Relaxed structures from a DFT study of the aqueous cleavage of the Si-Cl bond of Si(OSiH3)(OH)2-Cl (a cluster model of SiO2 with leftover Cl) by HF; 3 further explicit waters

They can include metastable forms and fragments. Learned potentials proposed many of the starting structures.

The reactants' complex (1 Cl, 1 F, 12 H, 6 O and 2 Si atoms, singlet), relaxed in B3LYP-D4 in a continuum of water:
22
pbc="F F F"
O -0.898 -2.005 0.297
Si 0.164 -1.438 -0.784
O -0.296 -0.02 -1.439
O 1.635 -1.253 -0.153
Si 3.228 -0.83 -0.24
Cl 0.316 -2.882 -2.267
F -2.397 -0.167 1.392
O -0.864 1.465 2.128
O 0.454 2.197 0.042
O -2.836 0.621 -1.163
H -1.488 -1.354 0.766
H -1.277 0.201 -1.46
H 3.338 0.648 -0.225
H 3.912 -1.403 0.94
H 3.818 -1.369 -1.487
H -0.256 1.069 2.777
H -0.297 1.763 1.327
H -1.607 0.667 1.787
H 0.292 1.453 -0.583
H 1.416 2.223 0.169
H -3.484 0.054 -1.61
H -2.871 0.361 -0.214

The products' complex (1 Cl, 1 F, 12 H, 6 O and 2 Si atoms, singlet), relaxed in B3LYP-D4 in a continuum of water:
22
pbc="F F F"
O -2.011 0.636 0.105
Si -0.773 1.397 0.808
O -0.254 0.722 2.182
O 0.442 1.608 -0.259
Si 1.997 2.217 -0.306
Cl 2.082 -1.151 1.691
F -1.327 2.856 1.192
O -2.091 -2.071 0.434
O 0.357 -2.198 -0.482
O 0.33 -0.407 -2.286
H -2.103 -0.342 0.217
H 0.519 0.095 2.12
H 2.842 1.242 -1.025
H 1.96 3.5 -1.043
H 2.486 2.436 1.073
H 0.971 -1.853 0.257
H -2.214 -2.355 1.356
H -2.746 -2.569 -0.083
H -0.582 -2.22 -0.104
H 0.352 -1.492 -1.243
H -0.462 -0.463 -2.845
H 0.222 0.411 -1.76

An intermediate (1 Cl, 1 F, 12 H, 6 O and 2 Si atoms, singlet), relaxed in B3LYP-D4 in a continuum of water:
22
pbc="F F F"
O 0.264 -2.175 -2.05
Si 0.298 -0.794 -1.147
O -0.321 0.667 -1.679
O 1.194 -0.742 0.24
Si 2.733 -1.151 0.712
Cl 2.286 -0.226 -2.419
F -1.147 -1.136 -0.336
O 0.056 1.315 1.941
O -1.579 2.082 0.128
O -3.409 0.311 0.386
H -0.492 -2.748 -1.84
H -2.397 1.481 0.292
H 2.632 -1.483 2.154
H 3.218 -2.333 -0.033
H 3.66 -0.01 0.548
H 0.472 0.573 1.453
H 0.782 1.928 2.142
H -0.943 1.893 0.915
H -2.773 -0.407 0.192
H -1.114 1.639 -0.656
H 0.295 1.17 -2.237
H -3.714 0.147 1.293
